Relaxed structures: F-43m SiC(100) on I-42m Cu2CdSiTe4(001)

4 cells of SiC(100) on 1 of Cu2CdSiTe4(001), with [01-1] along [100]; the film is strained by −0.5% and −0.5% in the plane and +0.4% along its normal. The learned potential PET-MAD placed the film on the substrate, for up to three pairs of terminations. DFT then relaxed up to 6 Å on each side of the interface, with the rest of the substrate held and the rest of the film rigid, and the same atoms of each slab alone.

The strained slab of F-43m SiC(100) alone (36 C and 36 Si atoms), relaxed in r2SCAN+rVV10:
72
Lattice="6.1193 0 0 0 6.1193 0 0 0 33.6" pbc="T T F"
C 0.502 1.531 7.018
C 3.562 4.59 7.017
Si 0.966 0.222 8.076
Si 0.966 2.84 8.076
Si 4.026 3.282 8.076
Si 4.026 5.9 8.075
C 2.497 0.036 9.153
C 2.497 3.026 9.153
C 5.556 3.096 9.154
C 5.556 6.086 9.153
Si 5.548 1.531 10.224
Si 2.488 4.591 10.224
Si 2.503 1.531 10.266
Si 5.562 4.591 10.266
C 0.957 1.531 11.335
C 4.032 1.531 11.342
C 0.973 4.591 11.343
C 4.017 4.591 11.334
Si 0.965 0.005 12.431
Si 0.965 3.058 12.431
Si 4.025 3.064 12.431
Si 4.025 6.118 12.431
C 2.495 0.002 13.523
C 5.555 0.002 13.523
C 2.495 3.061 13.523
C 5.555 3.061 13.523
Si 2.495 1.531 14.615
Si 5.555 1.531 14.615
Si 2.495 4.591 14.615
Si 5.555 4.591 14.615
C 0.965 1.531 15.707
C 4.025 1.531 15.707
C 0.965 4.591 15.707
C 4.025 4.591 15.707
Si 0.965 0.002 16.799
Si 4.025 0.002 16.799
Si 0.965 3.061 16.799
Si 4.025 3.061 16.799
C 2.495 0.002 17.892
C 5.555 0.002 17.892
C 2.495 3.061 17.892
C 5.555 3.061 17.892
Si 2.495 1.531 18.984
Si 5.555 1.531 18.984
Si 2.495 4.591 18.984
Si 5.555 4.591 18.984
C 0.965 1.531 20.076
C 4.025 1.531 20.076
C 0.965 4.591 20.076
C 4.025 4.591 20.076
Si 0.966 0.002 21.16
Si 4.024 0.002 21.16
Si 0.964 3.062 21.16
Si 4.026 3.062 21.16
C 2.495 0.004 22.258
C 5.554 0.002 22.254
C 2.495 3.061 22.254
C 5.554 3.064 22.258
Si 2.494 1.543 23.34
Si 5.554 1.523 23.336
Si 2.495 4.583 23.336
Si 5.554 4.603 23.34
C 0.96 1.534 24.441
C 4.028 1.533 24.442
C 0.968 4.593 24.442
C 4.02 4.594 24.441
Si 1.219 0.004 25.497
Si 3.764 0.005 25.5
Si 0.704 3.065 25.5
Si 4.279 3.064 25.497
C 2.491 0.037 26.659
C 5.551 3.096 26.659

The interface (36 C, 4 Cd, 8 Cu, 40 Si and 16 Te atoms), relaxed in r2SCAN+rVV10:
104
Lattice="6.1193 0 0 0 6.1193 0 0 0 56" pbc="T T F"
Cu 3.054 0.032 6.593
Te 4.938 1.543 6.6
Te 1.202 4.6 6.597
Cd 3.054 3.055 8.137
Si 6.117 0.001 8.232
Te 1.423 1.406 9.806
Te 4.691 4.713 9.801
Cu 3.06 0 11.154
Cu 0 3.06 11.154
Te 4.465 1.655 12.51
Te 1.655 4.465 12.51
Cd 0 0 14.101
Si 3.06 3.06 14.101
Te 1.655 1.655 15.692
Te 4.465 4.465 15.692
Cu 3.06 0 17.048
Cu 0 3.06 17.048
Te 4.714 1.405 18.404
Te 1.405 4.714 18.404
Si 0 0 19.995
Cd 3.06 3.06 19.995
Te 1.405 1.405 21.586
Te 4.714 4.714 21.586
Cu 3.06 0 22.942
Cu 0 3.06 22.942
Te 4.384 1.715 24.283
Te 1.606 4.518 24.304
Cd 6.015 0.102 25.836
Si 2.966 3.089 25.954
Te 4.819 4.177 27.386
Te 1.92 1.169 27.563
Si 2.85 4.595 29.06
Cu 0.578 4.693 29.241
Si 0.491 1.597 29.647
C 0.237 0.083 30.486
C 0.282 3.139 30.459
C 3.317 5.472 30.633
C 3.321 3.761 30.66
Si 1.793 3.183 31.608
Si 4.867 3.188 31.553
Si 1.779 6.081 31.593
Si 4.846 6.086 31.558
C 1.823 1.571 32.617
C 4.798 1.579 32.588
C 4.896 4.637 32.746
C 1.72 4.637 32.77
Si 0.243 1.574 33.72
Si 3.317 1.578 33.754
Si 0.242 4.637 33.848
Si 3.317 4.636 33.786
C 0.248 0.072 34.876
C 3.313 0.053 34.864
C 0.248 3.08 34.874
C 3.311 3.101 34.865
Si 1.779 0.047 35.964
Si 4.839 0.047 35.964
Si 1.779 3.107 35.964
Si 4.839 3.107 35.964
C 1.779 1.577 37.056
C 4.839 1.577 37.056
C 1.779 4.637 37.056
C 4.839 4.637 37.056
Si 0.25 1.577 38.148
Si 3.309 1.577 38.148
Si 0.25 4.637 38.148
Si 3.309 4.637 38.148
C 0.25 0.047 39.24
C 3.309 0.047 39.24
C 0.25 3.107 39.24
C 3.309 3.107 39.24
Si 1.779 0.047 40.333
Si 4.839 0.047 40.333
Si 1.779 3.107 40.333
Si 4.839 3.107 40.333
C 1.779 1.577 41.425
C 4.839 1.577 41.425
C 1.779 4.637 41.425
C 4.839 4.637 41.425
Si 0.25 1.577 42.517
Si 3.309 1.577 42.517
Si 0.25 4.637 42.517
Si 3.309 4.637 42.517
C 0.266 0.047 43.606
C 3.296 0.047 43.606
C 0.236 3.107 43.606
C 3.326 3.107 43.606
Si 1.782 0.047 44.73
Si 4.841 0.046 44.659
Si 1.781 3.106 44.659
Si 4.841 3.107 44.73
C 4.842 1.496 45.794
C 1.782 1.658 45.796
C 1.782 4.556 45.794
C 4.842 4.718 45.796
Si 0.253 1.575 46.904
Si 3.313 1.576 46.904
Si 0.254 4.636 46.904
Si 3.312 4.635 46.904
C 2.649 0.047 47.847
C 5.709 3.107 47.847
C 0.916 0.047 47.85
C 3.976 3.107 47.85
Si 1.79 0.038 49.493
Si 4.849 3.097 49.493

The strained slab of F-43m SiC(100) alone (36 C and 36 Si atoms), relaxed in r2SCAN+rVV10:
72
Lattice="6.1193 0 0 0 6.1193 0 0 0 33.6" pbc="T T F"
Si 0.174 1.59 6.527
Si 3.233 4.649 6.527
C 0.175 0.757 8.192
C 0.175 2.422 8.193
C 3.234 3.817 8.192
C 3.235 5.482 8.193
Si 1.705 0.059 9.127
Si 4.765 0.06 9.127
Si 1.705 3.119 9.127
Si 4.764 3.12 9.127
C 1.789 1.589 10.241
C 4.679 1.59 10.24
C 1.619 4.649 10.24
C 4.849 4.649 10.241
Si 0.174 1.589 11.298
Si 3.234 4.649 11.298
Si 3.234 1.59 11.378
Si 0.175 4.649 11.378
C 3.235 0.044 12.431
C 0.175 0.075 12.431
C 0.175 3.104 12.431
C 3.235 3.135 12.431
Si 1.705 0.06 13.524
Si 4.765 0.06 13.524
Si 1.705 3.119 13.524
Si 4.765 3.119 13.524
C 1.705 1.59 14.616
C 4.765 1.59 14.616
C 1.705 4.649 14.616
C 4.765 4.649 14.616
Si 0.175 1.59 15.708
Si 3.235 1.59 15.708
Si 0.175 4.649 15.708
Si 3.235 4.649 15.708
C 0.175 0.06 16.8
C 3.235 0.06 16.8
C 0.175 3.119 16.8
C 3.235 3.119 16.8
Si 1.705 0.06 17.892
Si 4.765 0.06 17.892
Si 1.705 3.119 17.892
Si 4.765 3.119 17.892
C 1.705 1.59 18.985
C 4.765 1.59 18.985
C 1.705 4.649 18.985
C 4.765 4.649 18.985
Si 0.175 1.59 20.077
Si 3.235 1.59 20.077
Si 0.175 4.649 20.077
Si 3.235 4.649 20.077
C 0.192 0.06 21.166
C 3.222 0.059 21.166
C 0.162 3.119 21.166
C 3.251 3.119 21.166
Si 4.766 0.059 22.219
Si 1.707 3.118 22.219
Si 1.707 0.06 22.29
Si 4.767 3.119 22.29
C 4.767 1.508 23.354
C 1.708 1.67 23.356
C 1.708 4.568 23.354
C 4.768 4.73 23.356
Si 0.178 1.587 24.463
Si 3.239 1.589 24.464
Si 0.179 4.648 24.464
Si 3.238 4.647 24.463
C 0.842 0.059 25.41
C 2.575 0.059 25.407
C 3.901 3.119 25.41
C 5.634 3.119 25.407
Si 1.715 0.05 27.052
Si 4.775 3.11 27.052
